Relaxed crystal structures

Ni5ZrO4(BO3)2 (Pmc21), relaxed in HSE06:
{"group": "Pmc2_1", "cell": {"a": 3.119, "b": 9.236, "c": 12.361}, "sites": [["Ni", "2a", 0, 0.2303, 0], ["Ni", "2a", 0, 0.2347, 0.2767], ["Ni", "2a", 0, 0.2379, 0.5676], ["Ni", "2b", 0.5, 0.0115, 0.1659], ["Ni", "2b", 0.5, 0.2359, 0.777], ["Zr", "2b", 0.5, 0.489, 0.3982], ["B", "2b", 0.5, 0.0292, 0.4215], ["B", "2b", 0.5, 0.4768, 0.1417], ["O", "2a", 0, 0.1388, 0.7065], ["O", "2a", 0, 0.1418, 0.1378], ["O", "2a", 0, 0.3523, 0.4264], ["O", "2a", 0, 0.3671, 0.8592], ["O", "2b", 0.5, 0.1021, 0.5184], ["O", "2b", 0.5, 0.1044, 0.3251], ["O", "2b", 0.5, 0.1216, 0.9216], ["O", "2b", 0.5, 0.3758, 0.6376], ["O", "2b", 0.5, 0.398, 0.0464], ["O", "2b", 0.5, 0.4024, 0.2388]]}

NiAlBO4 (Pnma), relaxed in HSE06:
{"group": "Pbnm", "cell": {"a": 4.315, "b": 9.84, "c": 5.645}, "sites": [["Al", "4a", 0, 0, 0], ["Ni", "4c", 0.9903, 0.2728, 0.25], ["B", "4c", 0.4118, 0.0865, 0.25], ["O", "4c", 0.7431, 0.0801, 0.25], ["O", "4c", 0.2514, 0.445, 0.25], ["O", "8d", 0.2657, 0.1487, 0.0383]]}

NiB2O4 (C2/c), relaxed in HSE06:
{"group": "C2/c", "cell": {"a": 9.252, "b": 5.523, "c": 4.413, "beta": 108.22}, "sites": [["Ni", "4e", 0.5, 0.8451, 0.25], ["B", "8f", 0.3143, 0.6079, 0.627], ["O", "8f", 0.6446, 0.8497, 0.9811], ["O", "8f", 0.3624, 0.59, 0.9693]]}

NiAl2SiO6 (R3), relaxed in HSE06:
{"group": "R3", "cell": {"a": 4.791, "c": 12.798}, "sites": [["Al", "3a", 0, 0, 0.152], ["Ni", "3a", 0, 0, 0.3592], ["Si", "3a", 0, 0, 0.6568], ["Al", "3a", 0, 0, 0.8582], ["O", "9b", 0.3134, 0.9739, 0.2525], ["O", "9b", 0.6984, 0.9687, 0.7523]]}

NiAl2GeO6 (R3), relaxed in HSE06:
{"group": "R3", "cell": {"a": 4.86, "c": 13.119}, "sites": [["Al", "3a", 0, 0, 0.152], ["Ni", "3a", 0, 0, 0.3586], ["Ge", "3a", 0, 0, 0.6527], ["Al", "3a", 0, 0, 0.8542], ["O", "9b", 0.3136, 0.9912, 0.2503], ["O", "9b", 0.6942, 0.9738, 0.7548]]}

NiAl2GeO6 (R3), relaxed in r2SCAN:
{"group": "R3", "cell": {"a": 4.866, "c": 13.126}, "sites": [["Al", "3a", 0, 0, 0.152], ["Ni", "3a", 0, 0, 0.3586], ["Ge", "3a", 0, 0, 0.6526], ["Al", "3a", 0, 0, 0.8544], ["O", "9b", 0.3136, 0.9918, 0.2503], ["O", "9b", 0.6939, 0.9744, 0.7549]]}

NiMnAl2O6 (R3), relaxed in HSE06:
{"group": "R3", "cell": {"a": 4.846, "c": 13.134}, "sites": [["Al", "3a", 0, 0, 0.152], ["Ni", "3a", 0, 0, 0.3557], ["Mn", "3a", 0, 0, 0.6553], ["Al", "3a", 0, 0, 0.8542], ["O", "9b", 0.3128, 0.9906, 0.248], ["O", "9b", 0.6942, 0.9746, 0.7532]]}

NiSi(BO3)2 (R-3), relaxed in HSE06:
{"group": "R-3", "cell": {"a": 4.472, "c": 13.955}, "sites": [["Ni", "3a", 0, 0, 0], ["Si", "3b", 0, 0, 0.5], ["B", "6c", 0, 0, 0.2399], ["O", "18f", 0.2881, 0.9656, 0.2417]]}

BeNiAlO4 (P21/c), relaxed in HSE06:
{"group": "P2_1/c", "cell": {"a": 5.59, "b": 4.435, "c": 9.415, "beta": 92.72}, "sites": [["Be", "4e", 0.2389, 0.0655, 0.4089], ["Ni", "4e", 0.2499, 0.0023, 0.7327], ["Al", "2a", 0, 0, 0], ["Al", "2b", 0.5, 0, 0], ["O", "4e", 0.0015, 0.7332, 0.1545], ["O", "4e", 0.2453, 0.7107, 0.4103], ["O", "4e", 0.2553, 0.2432, 0.5666], ["O", "4e", 0.461, 0.2481, 0.3385]]}

Be4Ni3Al5O16 (P-1), relaxed in HSE06:
{"group": "P-1", "cell": {"a": 4.434, "b": 9.528, "c": 5.446, "alpha": 89.64, "beta": 89.94, "gamma": 89.82}, "sites": [["Al", "1a", 0, 0, 0], ["Ni", "1b", 0, 0, 0.5], ["Ni", "1e", 0.5, 0.5, 0], ["Ni", "1h", 0.5, 0.5, 0.5], ["Al", "2i", 0.0021, 0.2718, 0.2429], ["Al", "2i", 0.4972, 0.7717, 0.2537], ["Be", "2i", 0.4348, 0.0953, 0.2504], ["Be", "2i", 0.0644, 0.5927, 0.2465], ["O", "2i", 0.7919, 0.0918, 0.249], ["O", "2i", 0.7049, 0.5925, 0.252], ["O", "2i", 0.2213, 0.437, 0.228], ["O", "2i", 0.262, 0.9375, 0.2548], ["O", "2i", 0.2635, 0.159, 0.0079], ["O", "2i", 0.2713, 0.1757, 0.4734], ["O", "2i", 0.2312, 0.6771, 0.0269], ["O", "2i", 0.2342, 0.6588, 0.4882]]}

Be4Ni3Al5O16 (P1), relaxed in HSE06:
{"group": "P1", "cell": {"a": 5.557, "b": 4.431, "c": 9.41, "alpha": 89.53, "beta": 92.14, "gamma": 90.55}, "sites": [["Be", "1a", 0.2389, 0.0655, 0.4089], ["Be", "1a", 0.749, 0.5631, 0.0921], ["Be", "1a", 0.7555, 0.9354, 0.5901], ["Be", "1a", 0.2303, 0.4297, 0.9074], ["Ni", "1a", 0.242, 0.0003, 0.7318], ["Ni", "1a", 0.7424, 0.5009, 0.7664], ["Ni", "1a", 0.7418, 0.999, 0.2677], ["Al", "1a", 0.247, 0.4989, 0.2271], ["Al", "1a", -0.0107, -0.0054, 0.0004], ["Al", "1a", -0.0024, 0.5018, 0.498], ["Al", "1a", 0.4881, -0.0045, -0.0009], ["Al", "1a", 0.495, 0.4988, 0.4979], ["O", "1a", -0.0085, 0.7269, 0.1547], ["O", "1a", 0.0029, 0.2407, 0.3384], ["O", "1a", 0.9887, 0.2632, 0.845], ["O", "1a", -0.0065, 0.7647, 0.6545], ["O", "1a", 0.2428, 0.7127, 0.4084], ["O", "1a", 0.7425, 0.2063, 0.0909], ["O", "1a", 0.7496, 0.2896, 0.5873], ["O", "1a", 0.2345, 0.7846, 0.9093], ["O", "1a", 0.2471, 0.2426, 0.5661], ["O", "1a", 0.7328, 0.7402, 0.9345], ["O", "1a", 0.7436, 0.761, 0.432], ["O", "1a", 0.2454, 0.252, 0.0669], ["O", "1a", 0.4591, 0.2502, 0.3384], ["O", "1a", 0.5166, 0.7371, 0.1624], ["O", "1a", 0.5321, 0.7494, 0.6604], ["O", "1a", 0.4543, 0.2499, 0.8376]]}

Be4Ni3Al5O16 (P1), relaxed in r2SCAN+U:
{"group": "P1", "cell": {"a": 5.565, "b": 4.445, "c": 9.45, "alpha": 89.52, "beta": 91.8, "gamma": 90.48}, "sites": [["Be", "1a", 0.2389, 0.0655, 0.4089], ["Be", "1a", 0.7477, 0.5635, 0.0936], ["Be", "1a", 0.7525, 0.9358, 0.5911], ["Be", "1a", 0.2317, 0.4299, 0.9082], ["Ni", "1a", 0.2414, -0.0006, 0.7323], ["Ni", "1a", 0.7416, 0.5001, 0.7676], ["Ni", "1a", 0.7405, 1.0003, 0.2687], ["Al", "1a", 0.2451, 0.4988, 0.2274], ["Al", "1a", -0.0104, -0.0061, 0.0017], ["Al", "1a", -0.0039, 0.5015, 0.4984], ["Al", "1a", 0.4879, -0.0047, 0.0003], ["Al", "1a", 0.4933, 0.4987, 0.4981], ["O", "1a", -0.0099, 0.7271, 0.1559], ["O", "1a", 0.0054, 0.2439, 0.3385], ["O", "1a", 0.9921, 0.2602, 0.8449], ["O", "1a", -0.0113, 0.7618, 0.6561], ["O", "1a", 0.2417, 0.7139, 0.4094], ["O", "1a", 0.742, 0.2079, 0.09], ["O", "1a", 0.7473, 0.288, 0.5855], ["O", "1a", 0.2351, 0.7831, 0.9122], ["O", "1a", 0.2454, 0.2437, 0.5654], ["O", "1a", 0.7334, 0.7419, 0.9366], ["O", "1a", 0.7422, 0.7604, 0.4338], ["O", "1a", 0.2446, 0.2516, 0.0676], ["O", "1a", 0.4588, 0.2514, 0.3385], ["O", "1a", 0.5127, 0.7353, 0.1622], ["O", "1a", 0.5269, 0.7506, 0.6606], ["O", "1a", 0.4576, 0.251, 0.8388]]}

Be4Ni3Al5O16 (C2/m), relaxed in HSE06:
{"group": "C2/m", "cell": {"a": 9.385, "b": 5.48, "c": 9.364, "beta": 108.11}, "sites": [["Be", "4i", 0.0557, 0, 0.6842], ["Be", "4i", 0.4313, 0, 0.8111], ["Ni", "2a", 0, 0, 0], ["Ni", "4e", 0.25, 0.25, 0], ["Al", "2d", 0, 0.5, 0.5], ["Al", "4f", 0.25, 0.25, 0.5], ["Al", "4i", 0.2542, 0, 0.2497], ["O", "4i", 0.1122, 0, 0.871], ["O", "4i", 0.1354, 0, 0.3792], ["O", "4i", 0.3707, 0, 0.6188], ["O", "4i", 0.3717, 0, 0.1216], ["O", "8j", 0.1245, 0.2606, 0.622], ["O", "8j", 0.1347, 0.2454, 0.1279]]}
